Relaxed crystal structures

Tl2PbSe2 (P-3m1), relaxed in r2SCAN+rVV10:
{"group": "P-3m1", "cell": {"a": 4.307, "c": 9.646}, "sites": [["Pb", "1a", 0, 0, 0], ["Se", "2d", "1/3", "2/3", 0.1846], ["Tl", "2d", "1/3", "2/3", 0.6375]]}

Tl2CaS2 (P-3m1), relaxed in r2SCAN+rVV10:
{"group": "P-3m1", "cell": {"a": 4.031, "c": 9.723}, "sites": [["Ca", "1a", 0, 0, 0], ["S", "2d", "1/3", "2/3", 0.1656], ["Tl", "2d", "1/3", "2/3", 0.6542]]}
